Relaxed structures from a DFT study of these cases:
- a single Cu adatom on 4H-SiC(0001), with one H on each top Si atom
- a 2-atom Cu cluster on 4H-SiC(0001), with one H on each top Si atom
- a 3-atom Cu cluster on 4H-SiC(0001), with one H on each top Si atom
- a 4-atom Cu cluster on 4H-SiC(0001), with one H on each top Si atom
- a 5-atom Cu cluster on 4H-SiC(0001), with one H on each top Si atom
- a 6-atom Cu cluster on 4H-SiC(0001), with one H on each top Si atom

They can include metastable forms and reference structures, such as a clean host or a free molecule. Learned potentials proposed many of the starting structures, and made any amorphous part.

A clean slab (C48H24Si48), relaxed in r2SCAN+rVV10 with the first 36 atoms held:
120
Lattice="10.6518 0 0 -5.3259 9.2248 0 0 0 29.3" pbc="T T F"
H 0 0 2
H 5.326 0 2
H 2.663 1.537 2
H 7.989 1.537 2
H 0 3.075 2
H 5.326 3.075 2
H -2.663 4.612 2
H 2.663 4.612 2
H 0 6.15 2
H 5.326 6.15 2
H -2.663 7.687 2
H 2.663 7.687 2
C 0 0 3.098
C 5.326 0 3.098
C 2.663 1.537 3.098
C 7.989 1.537 3.098
C 0 3.075 3.098
C 5.326 3.075 3.098
C -2.663 4.612 3.098
C 2.663 4.612 3.098
C 0 6.15 3.098
C 5.326 6.15 3.098
C -2.663 7.687 3.098
C 2.663 7.687 3.098
Si 3.551 0 3.729
Si 8.877 0 3.729
Si 0.888 1.537 3.729
Si 6.214 1.537 3.729
Si -1.775 3.075 3.729
Si 3.551 3.075 3.729
Si 0.888 4.612 3.729
Si 6.214 4.612 3.729
Si -1.775 6.15 3.729
Si 3.551 6.15 3.729
Si -4.438 7.687 3.729
Si 0.888 7.687 3.729
C 3.551 0 5.616
C 8.877 0 5.616
C 0.888 1.537 5.616
C 6.214 1.537 5.616
C -1.775 3.075 5.616
C 3.551 3.075 5.616
C 0.888 4.612 5.616
C 6.214 4.612 5.616
C -1.775 6.15 5.616
C 3.551 6.15 5.616
C -4.438 7.687 5.616
C 0.888 7.687 5.616
Si 0 0 6.245
Si 5.326 0 6.245
Si 2.663 1.537 6.245
Si 7.989 1.537 6.245
Si 0 3.075 6.245
Si 5.326 3.075 6.245
Si -2.663 4.612 6.245
Si 2.663 4.612 6.245
Si 0 6.15 6.245
Si 5.326 6.15 6.245
Si -2.663 7.687 6.245
Si 2.663 7.687 6.245
C 0 0 8.128
C 5.326 0 8.128
C 2.663 1.537 8.128
C 7.989 1.537 8.128
C 0 3.075 8.128
C 5.326 3.075 8.128
C -2.663 4.612 8.128
C 2.663 4.612 8.128
C 0 6.15 8.128
C 5.326 6.15 8.128
C -2.663 7.687 8.128
C 2.663 7.687 8.128
Si 1.775 0 8.763
Si 7.101 0 8.763
Si -0.888 1.537 8.763
Si 4.438 1.537 8.763
Si 1.775 3.075 8.763
Si 7.101 3.075 8.763
Si -0.888 4.612 8.763
Si 4.438 4.612 8.763
Si -3.551 6.15 8.763
Si 1.775 6.15 8.763
Si -0.888 7.687 8.763
Si 4.438 7.687 8.763
C 1.775 0 10.655
C 7.101 0 10.655
C -0.888 1.537 10.655
C 4.438 1.537 10.655
C 1.775 3.075 10.655
C 7.101 3.075 10.655
C -0.888 4.612 10.655
C 4.438 4.612 10.655
C -3.551 6.15 10.655
C 1.775 6.15 10.655
C -0.888 7.687 10.655
C 4.438 7.687 10.655
Si 0 0 11.271
Si 5.326 0 11.271
Si 2.663 1.537 11.271
Si 7.989 1.537 11.271
Si 0 3.075 11.271
Si 5.326 3.075 11.271
Si -2.663 4.612 11.271
Si 2.663 4.612 11.271
Si 0 6.15 11.271
Si 5.326 6.15 11.271
Si -2.663 7.687 11.271
Si 2.663 7.687 11.271
H 0 0 12.761
H 5.326 0 12.761
H 2.663 1.537 12.761
H 7.989 1.537 12.761
H 0 3.075 12.761
H 5.326 3.075 12.761
H -2.663 4.612 12.761
H 2.663 4.612 12.761
H 0 6.15 12.761
H 5.326 6.15 12.761
H -2.663 7.687 12.761
H 2.663 7.687 12.761

A slab (C48CuH24Si48, net moment 1 μB), relaxed in r2SCAN+rVV10 with the first 36 atoms held:
121
Lattice="10.6518 0 0 -5.3259 9.2248 0 0 0 29.3" pbc="T T F"
H 0 0 2
H 5.326 0 2
H 2.663 1.537 2
H 7.989 1.537 2
H 0 3.075 2
H 5.326 3.075 2
H -2.663 4.612 2
H 2.663 4.612 2
H 0 6.15 2
H 5.326 6.15 2
H -2.663 7.687 2
H 2.663 7.687 2
C 0 0 3.098
C 5.326 0 3.098
C 2.663 1.537 3.098
C 7.989 1.537 3.098
C 0 3.075 3.098
C 5.326 3.075 3.098
C -2.663 4.612 3.098
C 2.663 4.612 3.098
C 0 6.15 3.098
C 5.326 6.15 3.098
C -2.663 7.687 3.098
C 2.663 7.687 3.098
Si 3.551 0 3.729
Si 8.876 0 3.729
Si 0.888 1.537 3.729
Si 6.214 1.537 3.729
Si -1.775 3.075 3.729
Si 3.551 3.075 3.729
Si 0.888 4.612 3.729
Si 6.214 4.612 3.729
Si -1.775 6.15 3.729
Si 3.551 6.15 3.729
Si -4.438 7.687 3.729
Si 0.888 7.687 3.729
C 3.551 0 5.617
C 8.876 -0.001 5.617
C 0.888 1.536 5.617
C 6.214 1.538 5.617
C -1.775 3.074 5.617
C 3.551 3.074 5.617
C 0.888 4.611 5.617
C 6.213 4.612 5.617
C -1.775 6.149 5.617
C 3.55 6.149 5.617
C -4.439 7.686 5.617
C 0.888 7.687 5.617
Si 5.326 0 6.244
Si 2.663 1.536 6.245
Si 7.989 1.536 6.245
Si 0 3.072 6.244
Si 5.326 3.074 6.245
Si 2.662 4.611 6.245
Si 7.988 4.611 6.243
Si 0 6.148 6.243
Si 5.324 6.149 6.244
Si -2.664 7.686 6.243
Si 2.662 7.686 6.245
Si 5.325 9.223 6.245
C 5.326 0 8.127
C 2.663 1.535 8.129
C 7.989 1.536 8.129
C 0 3.071 8.127
C 5.325 3.074 8.129
C 2.661 4.61 8.129
C 7.988 4.61 8.127
C 0 6.148 8.127
C 5.323 6.148 8.127
C -2.664 7.686 8.127
C 2.662 7.686 8.129
C 5.325 9.222 8.129
Si 4.438 1.536 8.763
Si 9.764 1.534 8.764
Si 1.774 3.071 8.764
Si 7.1 3.071 8.763
Si -0.888 4.608 8.755
Si 4.436 4.61 8.764
Si 1.775 6.147 8.763
Si 7.098 6.147 8.755
Si -0.888 7.687 8.755
Si 4.436 7.684 8.764
Si -3.552 9.223 8.763
Si 1.774 9.223 8.763
C -0.887 4.608 10.647
C 7.097 6.148 10.647
C -0.887 7.688 10.647
C 4.437 1.536 10.656
C 9.764 1.535 10.656
C 1.774 3.072 10.656
C 7.1 3.072 10.657
C 4.437 4.61 10.656
C 1.775 6.148 10.657
C 4.437 7.685 10.656
C -3.552 9.223 10.657
C 1.775 9.223 10.656
Si 5.326 0 11.272
Si 2.663 1.536 11.274
Si 7.989 1.536 11.274
Si 0 3.072 11.272
Si 5.325 3.074 11.274
Si -2.66 4.617 11.258
Si 2.662 4.61 11.274
Si -0.007 6.148 11.258
Si 5.324 6.148 11.272
Si -2.66 7.68 11.257
Si 2.662 7.687 11.274
Si 5.325 9.223 11.274
H 2.663 1.534 12.764
H 7.989 1.537 12.764
H -0.008 3.085 12.763
H 5.326 3.074 12.764
H 2.661 4.611 12.764
H -2.632 4.666 12.788
H -0.065 6.149 12.787
H 5.339 6.148 12.762
H -2.632 7.63 12.789
H 2.66 7.685 12.764
H -0.007 9.212 12.763
H 5.327 9.222 12.764
Cu -1.788 6.162 13.588

A slab (C48CuH24Si48, net moment 1 μB), relaxed in r2SCAN+rVV10 with the first 36 atoms held:
121
Lattice="10.6518 0 0 -5.3259 9.2248 0 0 0 29.3" pbc="T T F"
H 0 0 2
H 5.326 0 2
H 2.663 1.537 2
H 7.989 1.537 2
H 0 3.075 2
H 5.326 3.075 2
H -2.663 4.612 2
H 2.663 4.612 2
H 0 6.15 2
H 5.326 6.15 2
H -2.663 7.687 2
H 2.663 7.687 2
C 0 0 3.098
C 5.326 0 3.098
C 2.663 1.537 3.098
C 7.989 1.537 3.098
C 0 3.075 3.098
C 5.326 3.075 3.098
C -2.663 4.612 3.098
C 2.663 4.612 3.098
C 0 6.15 3.098
C 5.326 6.15 3.098
C -2.663 7.687 3.098
C 2.663 7.687 3.098
Si 3.551 0 3.729
Si 8.876 0 3.729
Si 0.888 1.537 3.729
Si 6.214 1.537 3.729
Si -1.775 3.075 3.729
Si 3.551 3.075 3.729
Si 0.888 4.612 3.729
Si 6.214 4.612 3.729
Si -1.775 6.15 3.729
Si 3.551 6.15 3.729
Si -4.438 7.687 3.729
Si 0.888 7.687 3.729
C 3.549 -0.001 5.616
C 8.877 -0.001 5.616
C 0.888 1.537 5.617
C 6.213 1.537 5.617
C -1.774 3.076 5.616
C 3.55 3.074 5.617
C 0.888 4.612 5.617
C 6.214 4.612 5.617
C -1.775 6.15 5.617
C 3.552 6.148 5.616
C -4.439 7.686 5.617
C 0.888 7.687 5.617
Si 2.662 1.536 6.245
Si 7.989 1.538 6.241
Si 0 3.074 6.245
Si 5.325 3.074 6.244
Si -2.663 4.612 6.245
Si 2.663 4.611 6.245
Si 0 6.148 6.244
Si 5.326 6.148 6.246
Si -2.664 7.686 6.245
Si 2.664 7.684 6.241
Si -5.326 9.223 6.244
Si -0.002 9.223 6.241
C 2.662 1.535 8.13
C 7.99 1.538 8.124
C -0.001 3.074 8.13
C 5.325 3.073 8.128
C -2.663 4.611 8.13
C 2.663 4.61 8.13
C 0 6.149 8.129
C 5.326 6.147 8.13
C -2.664 7.686 8.13
C 2.664 7.683 8.124
C -0.004 9.223 8.124
C 5.325 9.223 8.128
Si 1.774 9.222 8.739
Si 4.437 1.536 8.761
Si 9.764 1.535 8.761
Si 1.774 3.072 8.765
Si 7.099 3.074 8.761
Si -0.888 4.61 8.763
Si 4.437 4.61 8.763
Si 1.774 6.146 8.761
Si 7.1 6.147 8.765
Si -0.889 7.684 8.761
Si 4.439 7.685 8.761
Si -3.552 9.222 8.763
C 1.774 9.223 10.622
C 4.438 1.538 10.656
C 9.765 1.533 10.657
C 1.775 3.073 10.657
C 7.098 3.073 10.656
C -0.889 4.609 10.655
C 4.437 4.611 10.656
C 1.772 6.147 10.656
C 7.101 6.148 10.658
C -0.888 7.682 10.656
C 4.439 7.687 10.656
C -3.55 9.223 10.655
Si 2.662 1.535 11.275
Si 7.985 1.531 11.251
Si -0.001 3.074 11.275
Si 5.324 3.076 11.275
Si -2.663 4.611 11.274
Si 2.663 4.611 11.275
Si -0.002 6.146 11.274
Si 5.325 6.148 11.275
Si -2.663 7.687 11.275
Si 2.66 7.69 11.251
Si -5.324 9.223 11.275
Si 0.004 9.223 11.25
H 2.666 1.534 12.764
H 7.941 1.457 12.79
H -0.003 3.071 12.764
H 5.325 3.074 12.764
H 2.662 4.615 12.764
H 7.988 4.607 12.764
H 0 6.148 12.764
H 5.322 6.15 12.764
H -2.66 7.688 12.764
H 2.616 7.763 12.787
H -5.326 9.223 12.764
H 0.087 9.223 12.79
Cu 7.085 0.005 13.577

A slab (C48CuH24Si48, net moment 1 μB), relaxed in r2SCAN+rVV10 with the first 36 atoms held:
121
Lattice="10.6518 0 0 -5.3259 9.2248 0 0 0 29.3" pbc="T T F"
H 0 0 2
H 5.326 0 2
H 2.663 1.537 2
H 7.989 1.537 2
H 0 3.075 2
H 5.326 3.075 2
H -2.663 4.612 2
H 2.663 4.612 2
H 0 6.15 2
H 5.326 6.15 2
H -2.663 7.687 2
H 2.663 7.687 2
C 0 0 3.098
C 5.326 0 3.098
C 2.663 1.537 3.098
C 7.989 1.537 3.098
C 0 3.075 3.098
C 5.326 3.075 3.098
C -2.663 4.612 3.098
C 2.663 4.612 3.098
C 0 6.15 3.098
C 5.326 6.15 3.098
C -2.663 7.687 3.098
C 2.663 7.687 3.098
Si 3.551 0 3.729
Si 8.876 0 3.729
Si 0.888 1.537 3.729
Si 6.214 1.537 3.729
Si -1.775 3.075 3.729
Si 3.551 3.075 3.729
Si 0.888 4.612 3.729
Si 6.214 4.612 3.729
Si -1.775 6.15 3.729
Si 3.551 6.15 3.729
Si -4.438 7.687 3.729
Si 0.888 7.687 3.729
C 3.551 -0.001 5.617
C 8.876 0 5.617
C 0.888 1.537 5.617
C 6.213 1.537 5.617
C -1.775 3.075 5.617
C 3.551 3.075 5.617
C 0.888 4.612 5.617
C 6.214 4.612 5.617
C -1.775 6.149 5.617
C 3.551 6.15 5.617
C -4.438 7.687 5.617
C 0.888 7.687 5.617
Si 0 -0.001 6.244
Si 5.326 0 6.246
Si 2.664 1.538 6.244
Si 7.988 1.538 6.244
Si 0 3.075 6.244
Si 5.326 3.075 6.246
Si -2.663 4.612 6.246
Si 2.664 4.614 6.244
Si 0.001 6.15 6.246
Si 5.327 6.15 6.246
Si -2.662 7.686 6.244
Si 2.663 7.688 6.246
C 0 -0.001 8.127
C 5.325 -0.001 8.131
C 2.664 1.538 8.127
C 7.987 1.538 8.127
C 0 3.076 8.127
C 5.325 3.076 8.13
C -2.663 4.611 8.13
C 2.665 4.615 8.127
C 0.001 6.149 8.13
C 5.327 6.15 8.131
C -2.661 7.685 8.127
C 2.663 7.688 8.131
Si 7.101 0 8.765
Si 4.44 1.538 8.764
Si 9.762 1.538 8.755
Si 1.777 3.077 8.755
Si 7.101 3.075 8.765
Si -0.888 4.613 8.764
Si 4.439 4.614 8.765
Si -3.549 6.149 8.765
Si 1.776 6.151 8.765
Si -0.887 7.686 8.765
Si 4.438 7.687 8.764
Si -3.549 9.223 8.755
C 9.761 1.538 10.646
C 1.778 3.079 10.646
C -3.548 9.222 10.646
C 7.101 0 10.658
C 4.438 1.538 10.662
C 7.101 3.075 10.658
C -0.887 4.612 10.662
C 4.439 4.613 10.658
C -3.55 6.149 10.658
C 1.776 6.151 10.658
C -0.887 7.687 10.658
C 4.439 7.688 10.662
Si 0.005 0.008 11.258
Si 2.654 1.538 11.258
Si 7.988 1.538 11.274
Si 0.005 3.067 11.258
Si 5.326 3.076 11.278
Si -2.663 4.611 11.278
Si 2.664 4.614 11.274
Si 5.328 6.15 11.278
Si 0.002 6.15 11.278
Si -2.662 7.686 11.274
Si 2.663 7.688 11.278
Si 0 9.224 11.278
H 0.039 0.067 12.796
H 2.586 1.538 12.796
H 8.006 1.538 12.765
H 0.039 3.009 12.796
H 5.325 3.076 12.767
H 2.655 4.597 12.764
H 7.989 4.611 12.767
H 0.002 6.15 12.767
H 5.328 6.15 12.767
H -2.671 7.702 12.765
H 2.663 7.689 12.767
H -0.001 9.223 12.767
Cu 0.887 1.538 13.516

A clean slab (C48H24Si48), relaxed in PBEsol with the first 36 atoms held:
120
Lattice="10.6518 0 0 -5.3259 9.2248 0 0 0 29.3" pbc="T T F"
H 0 0 2
H 5.326 0 2
H 2.663 1.537 2
H 7.989 1.537 2
H 0 3.075 2
H 5.326 3.075 2
H -2.663 4.612 2
H 2.663 4.612 2
H 0 6.15 2
H 5.326 6.15 2
H -2.663 7.687 2
H 2.663 7.687 2
C 0 0 3.098
C 5.326 0 3.098
C 2.663 1.537 3.098
C 7.989 1.537 3.098
C 0 3.075 3.098
C 5.326 3.075 3.098
C -2.663 4.612 3.098
C 2.663 4.612 3.098
C 0 6.15 3.098
C 5.326 6.15 3.098
C -2.663 7.687 3.098
C 2.663 7.687 3.098
Si 3.551 0 3.729
Si 8.877 0 3.729
Si 0.888 1.537 3.729
Si 6.214 1.537 3.729
Si -1.775 3.075 3.729
Si 3.551 3.075 3.729
Si 0.888 4.612 3.729
Si 6.214 4.612 3.729
Si -1.775 6.15 3.729
Si 3.551 6.15 3.729
Si -4.438 7.687 3.729
Si 0.888 7.687 3.729
C 3.551 0 5.617
C 8.877 0 5.617
C 0.888 1.537 5.617
C 6.214 1.537 5.617
C -1.775 3.075 5.617
C 3.551 3.075 5.617
C 0.888 4.612 5.617
C 6.214 4.612 5.617
C -1.775 6.15 5.617
C 3.551 6.15 5.617
C -4.438 7.687 5.617
C 0.888 7.687 5.617
Si 0 0 6.247
Si 5.326 0 6.247
Si 2.663 1.537 6.247
Si 7.989 1.537 6.247
Si 0 3.075 6.247
Si 5.326 3.075 6.247
Si -2.663 4.612 6.247
Si 2.663 4.612 6.247
Si 0 6.15 6.247
Si 5.326 6.15 6.247
Si -2.663 7.687 6.247
Si 2.663 7.687 6.247
C 0 0 8.132
C 5.326 0 8.132
C 2.663 1.537 8.132
C 7.989 1.537 8.132
C 0 3.075 8.132
C 5.326 3.075 8.132
C -2.663 4.612 8.132
C 2.663 4.612 8.132
C 0 6.15 8.132
C 5.326 6.15 8.132
C -2.663 7.687 8.132
C 2.663 7.687 8.132
Si 1.775 0 8.767
Si 7.101 0 8.767
Si -0.888 1.537 8.767
Si 4.438 1.537 8.767
Si 1.775 3.075 8.767
Si 7.101 3.075 8.767
Si -0.888 4.612 8.767
Si 4.438 4.612 8.767
Si -3.551 6.15 8.767
Si 1.775 6.15 8.767
Si -0.888 7.687 8.767
Si 4.438 7.687 8.767
C 1.775 0 10.66
C 7.101 0 10.66
C -0.888 1.537 10.66
C 4.438 1.537 10.66
C 1.775 3.075 10.66
C 7.101 3.075 10.66
C -0.888 4.612 10.66
C 4.438 4.612 10.66
C -3.551 6.15 10.66
C 1.775 6.15 10.66
C -0.888 7.687 10.66
C 4.438 7.687 10.66
Si 0 0 11.277
Si 5.326 0 11.277
Si 2.663 1.537 11.277
Si 7.989 1.537 11.277
Si 0 3.075 11.277
Si 5.326 3.075 11.277
Si -2.663 4.612 11.277
Si 2.663 4.612 11.277
Si 0 6.15 11.277
Si 5.326 6.15 11.277
Si -2.663 7.687 11.277
Si 2.663 7.687 11.277
H 0 0 12.78
H 5.326 0 12.78
H 2.663 1.537 12.78
H 7.989 1.537 12.78
H 0 3.075 12.78
H 5.326 3.075 12.78
H -2.663 4.612 12.78
H 2.663 4.612 12.78
H 0 6.15 12.78
H 5.326 6.15 12.78
H -2.663 7.687 12.78
H 2.663 7.687 12.78

A slab (C48CuH24Si48, net moment 0.3 μB), relaxed in PBEsol with the first 36 atoms held:
121
Lattice="10.6518 0 0 -5.3259 9.2248 0 0 0 29.3" pbc="T T F"
H 0 0 2
H 5.326 0 2
H 2.663 1.537 2
H 7.989 1.537 2
H 0 3.075 2
H 5.326 3.075 2
H -2.663 4.612 2
H 2.663 4.612 2
H 0 6.15 2
H 5.326 6.15 2
H -2.663 7.687 2
H 2.663 7.687 2
C 0 0 3.098
C 5.326 0 3.098
C 2.663 1.537 3.098
C 7.989 1.537 3.098
C 0 3.075 3.098
C 5.326 3.075 3.098
C -2.663 4.612 3.098
C 2.663 4.612 3.098
C 0 6.15 3.098
C 5.326 6.15 3.098
C -2.663 7.687 3.098
C 2.663 7.687 3.098
Si 3.551 0 3.729
Si 8.876 0 3.729
Si 0.888 1.537 3.729
Si 6.214 1.537 3.729
Si -1.775 3.075 3.729
Si 3.551 3.075 3.729
Si 0.888 4.612 3.729
Si 6.214 4.612 3.729
Si -1.775 6.15 3.729
Si 3.551 6.15 3.729
Si -4.438 7.687 3.729
Si 0.888 7.687 3.729
C 8.876 0 5.618
C 0.888 1.537 5.619
C 6.212 1.537 5.617
C 3.551 3.076 5.618
C 8.876 3.074 5.618
C 0.889 4.613 5.618
C 6.214 4.612 5.621
C -1.774 6.148 5.617
C 3.552 6.152 5.617
C -4.437 7.686 5.618
C 0.888 7.687 5.621
C -1.775 9.223 5.618
Si 5.325 0.001 6.246
Si 2.666 1.537 6.239
Si 7.985 1.537 6.241
Si -0.001 3.077 6.239
Si 5.325 3.074 6.246
Si -2.661 4.612 6.246
Si 2.665 4.616 6.241
Si 0 6.148 6.246
Si 5.326 6.151 6.246
Si -2.661 7.684 6.241
Si 2.665 7.688 6.246
Si 5.325 9.222 6.239
C 5.323 -0.001 8.136
C 2.665 1.537 8.129
C 7.98 1.537 8.128
C 0 3.076 8.129
C 5.323 3.075 8.136
C -2.662 4.609 8.136
C 2.668 4.62 8.128
C 0.002 6.147 8.136
C 5.328 6.152 8.136
C -2.658 7.679 8.128
C 2.664 7.69 8.136
C 5.326 9.223 8.129
Si 9.756 1.537 8.724
Si 1.78 3.082 8.724
Si -3.546 9.217 8.724
Si 4.441 1.537 8.751
Si 7.097 3.076 8.756
Si -0.888 4.614 8.751
Si 4.442 4.615 8.756
Si 7.102 6.145 8.756
Si 1.776 6.154 8.756
Si -0.884 7.684 8.756
Si 4.438 7.685 8.751
Si 1.771 9.223 8.756
C 9.75 1.537 10.629
C 1.783 3.087 10.629
C -3.543 9.212 10.629
C 7.098 0.001 10.659
C 4.436 1.537 10.681
C 7.098 3.074 10.659
C -0.886 4.61 10.68
C 4.44 4.616 10.659
C -3.547 6.147 10.659
C 1.778 6.153 10.659
C -0.886 7.683 10.659
C 4.44 7.689 10.681
Si 0.007 0.011 11.192
Si 2.65 1.537 11.192
Si 0.007 3.063 11.192
Si 7.977 1.537 11.262
Si 5.327 3.084 11.278
Si 2.669 4.623 11.262
Si 7.981 4.608 11.278
Si 5.334 6.144 11.278
Si 0.008 6.155 11.278
Si -2.657 7.677 11.262
Si 2.655 7.691 11.279
Si 0.001 9.215 11.279
H 0.05 0.087 12.814
H 2.563 1.537 12.815
H 8.022 1.537 12.77
H 0.051 2.988 12.814
H 5.331 3.091 12.784
H 2.647 4.584 12.77
H 7.973 4.608 12.784
H 5.338 6.137 12.784
H 0.012 6.162 12.784
H -2.679 7.715 12.77
H 2.647 7.691 12.785
H 0.005 9.208 12.784
Cu 0.888 1.537 13.014

A clean slab (C48H24Si48), relaxed in rev-vdW-DF2 with the first 36 atoms held:
120
Lattice="10.6518 0 0 -5.3259 9.2248 0 0 0 29.3" pbc="T T F"
H 0 0 2
H 5.326 0 2
H 2.663 1.537 2
H 7.989 1.537 2
H 0 3.075 2
H 5.326 3.075 2
H -2.663 4.612 2
H 2.663 4.612 2
H 0 6.15 2
H 5.326 6.15 2
H -2.663 7.687 2
H 2.663 7.687 2
C 0 0 3.098
C 5.326 0 3.098
C 2.663 1.537 3.098
C 7.989 1.537 3.098
C 0 3.075 3.098
C 5.326 3.075 3.098
C -2.663 4.612 3.098
C 2.663 4.612 3.098
C 0 6.15 3.098
C 5.326 6.15 3.098
C -2.663 7.687 3.098
C 2.663 7.687 3.098
Si 3.551 0 3.729
Si 8.877 0 3.729
Si 0.888 1.537 3.729
Si 6.214 1.537 3.729
Si -1.775 3.075 3.729
Si 3.551 3.075 3.729
Si 0.888 4.612 3.729
Si 6.214 4.612 3.729
Si -1.775 6.15 3.729
Si 3.551 6.15 3.729
Si -4.438 7.687 3.729
Si 0.888 7.687 3.729
C 3.551 0 5.624
C 8.877 0 5.624
C 0.888 1.537 5.624
C 6.214 1.537 5.624
C -1.775 3.075 5.624
C 3.551 3.075 5.624
C 0.888 4.612 5.624
C 6.214 4.612 5.624
C -1.775 6.15 5.624
C 3.551 6.15 5.624
C -4.438 7.687 5.624
C 0.888 7.687 5.624
Si 0 0 6.259
Si 5.326 0 6.259
Si 2.663 1.537 6.259
Si 7.989 1.537 6.259
Si 0 3.075 6.259
Si 5.326 3.075 6.259
Si -2.663 4.612 6.259
Si 2.663 4.612 6.259
Si 0 6.15 6.259
Si 5.326 6.15 6.259
Si -2.663 7.687 6.259
Si 2.663 7.687 6.259
C 0 0 8.149
C 5.326 0 8.149
C 2.663 1.537 8.149
C 7.989 1.537 8.149
C 0 3.075 8.149
C 5.326 3.075 8.149
C -2.663 4.612 8.149
C 2.663 4.612 8.149
C 0 6.15 8.149
C 5.326 6.15 8.149
C -2.663 7.687 8.149
C 2.663 7.687 8.149
Si 1.775 0 8.789
Si 7.101 0 8.789
Si -0.888 1.537 8.789
Si 4.438 1.537 8.789
Si 1.775 3.075 8.789
Si 7.101 3.075 8.789
Si -0.888 4.612 8.789
Si 4.438 4.612 8.789
Si -3.551 6.15 8.789
Si 1.775 6.15 8.789
Si -0.888 7.687 8.789
Si 4.438 7.687 8.789
C 1.775 0 10.688
C 7.101 0 10.688
C -0.888 1.537 10.688
C 4.438 1.537 10.688
C 1.775 3.075 10.688
C 7.101 3.075 10.688
C -0.888 4.612 10.688
C 4.438 4.612 10.688
C -3.551 6.15 10.688
C 1.775 6.15 10.688
C -0.888 7.687 10.688
C 4.438 7.687 10.688
Si 0 0 11.312
Si 5.326 0 11.312
Si 2.663 1.537 11.312
Si 7.989 1.537 11.312
Si 0 3.075 11.312
Si 5.326 3.075 11.312
Si -2.663 4.612 11.312
Si 2.663 4.612 11.312
Si 0 6.15 11.312
Si 5.326 6.15 11.312
Si -2.663 7.687 11.312
Si 2.663 7.687 11.312
H 0 0 12.812
H 5.326 0 12.812
H 2.663 1.537 12.812
H 7.989 1.537 12.812
H 0 3.075 12.812
H 5.326 3.075 12.812
H -2.663 4.612 12.812
H 2.663 4.612 12.812
H 0 6.15 12.812
H 5.326 6.15 12.812
H -2.663 7.687 12.812
H 2.663 7.687 12.812

A slab (C48CuH24Si48, net moment 1 μB), relaxed in rev-vdW-DF2 with the first 36 atoms held:
121
Lattice="10.6518 0 0 -5.3259 9.2248 0 0 0 29.3" pbc="T T F"
H 0 0 2
H 5.326 0 2
H 2.663 1.537 2
H 7.989 1.537 2
H 0 3.075 2
H 5.326 3.075 2
H -2.663 4.612 2
H 2.663 4.612 2
H 0 6.15 2
H 5.326 6.15 2
H -2.663 7.687 2
H 2.663 7.687 2
C 0 0 3.098
C 5.326 0 3.098
C 2.663 1.537 3.098
C 7.989 1.537 3.098
C 0 3.075 3.098
C 5.326 3.075 3.098
C -2.663 4.612 3.098
C 2.663 4.612 3.098
C 0 6.15 3.098
C 5.326 6.15 3.098
C -2.663 7.687 3.098
C 2.663 7.687 3.098
Si 3.551 0 3.729
Si 8.876 0 3.729
Si 0.888 1.537 3.729
Si 6.214 1.537 3.729
Si -1.775 3.075 3.729
Si 3.551 3.075 3.729
Si 0.888 4.612 3.729
Si 6.214 4.612 3.729
Si -1.775 6.15 3.729
Si 3.551 6.15 3.729
Si -4.438 7.687 3.729
Si 0.888 7.687 3.729
C 3.551 0 5.624
C 8.877 0 5.624
C 0.888 1.537 5.625
C 6.213 1.537 5.624
C -1.775 3.075 5.624
C 3.551 3.075 5.624
C 0.888 4.612 5.624
C 6.214 4.612 5.624
C -1.775 6.149 5.624
C 3.551 6.15 5.624
C -4.438 7.687 5.624
C 0.888 7.687 5.624
Si 0 -0.001 6.258
Si 5.326 0 6.26
Si 2.664 1.537 6.258
Si 7.988 1.537 6.259
Si 0 3.075 6.258
Si 5.326 3.075 6.26
Si -2.663 4.612 6.26
Si 2.664 4.613 6.259
Si 0.001 6.149 6.26
Si 5.327 6.15 6.26
Si -2.662 7.686 6.259
Si 2.663 7.688 6.26
C 0 0 8.15
C 2.663 1.537 8.15
C 7.987 1.537 8.149
C 0 3.075 8.15
C 2.664 4.614 8.149
C -2.662 7.685 8.149
C 5.325 3.076 8.15
C -2.663 4.611 8.15
C 0.002 6.149 8.15
C 5.327 6.15 8.15
C 2.663 7.688 8.15
C -0.001 9.224 8.15
Si 7.1 0 8.791
Si 4.44 1.537 8.788
Si 9.762 1.537 8.784
Si 1.777 3.076 8.784
Si 7.1 3.075 8.791
Si -0.888 4.614 8.788
Si 4.439 4.613 8.791
Si -3.55 6.148 8.791
Si 1.776 6.151 8.791
Si -0.886 7.686 8.791
Si 4.438 7.685 8.788
Si -3.549 9.223 8.784
C 7.101 0 10.691
C 4.44 1.537 10.691
C 9.761 1.537 10.684
C 1.777 3.077 10.684
C 7.101 3.075 10.691
C -0.888 4.613 10.691
C 4.439 4.612 10.691
C -3.55 6.149 10.691
C 1.776 6.15 10.691
C -0.887 7.687 10.691
C 4.438 7.686 10.691
C -3.549 9.222 10.684
Si 0.003 0.005 11.302
Si 5.326 -0.001 11.316
Si 2.657 1.537 11.302
Si 7.988 1.537 11.315
Si 0.003 3.07 11.302
Si 5.326 3.075 11.316
Si -2.663 4.612 11.316
Si 2.664 4.613 11.315
Si 0.001 6.15 11.316
Si 5.327 6.15 11.316
Si -2.662 7.686 11.315
Si 2.663 7.688 11.316
H 5.323 0.001 12.816
H 0.038 0.065 12.847
H 2.587 1.537 12.847
H 8 1.537 12.815
H 0.039 3.009 12.847
H 5.324 3.074 12.816
H -2.661 4.61 12.816
H 2.658 4.603 12.815
H 0.001 6.147 12.816
H 5.327 6.153 12.816
H -2.668 7.696 12.815
H 2.666 7.689 12.816
Cu 0.888 1.537 13.65
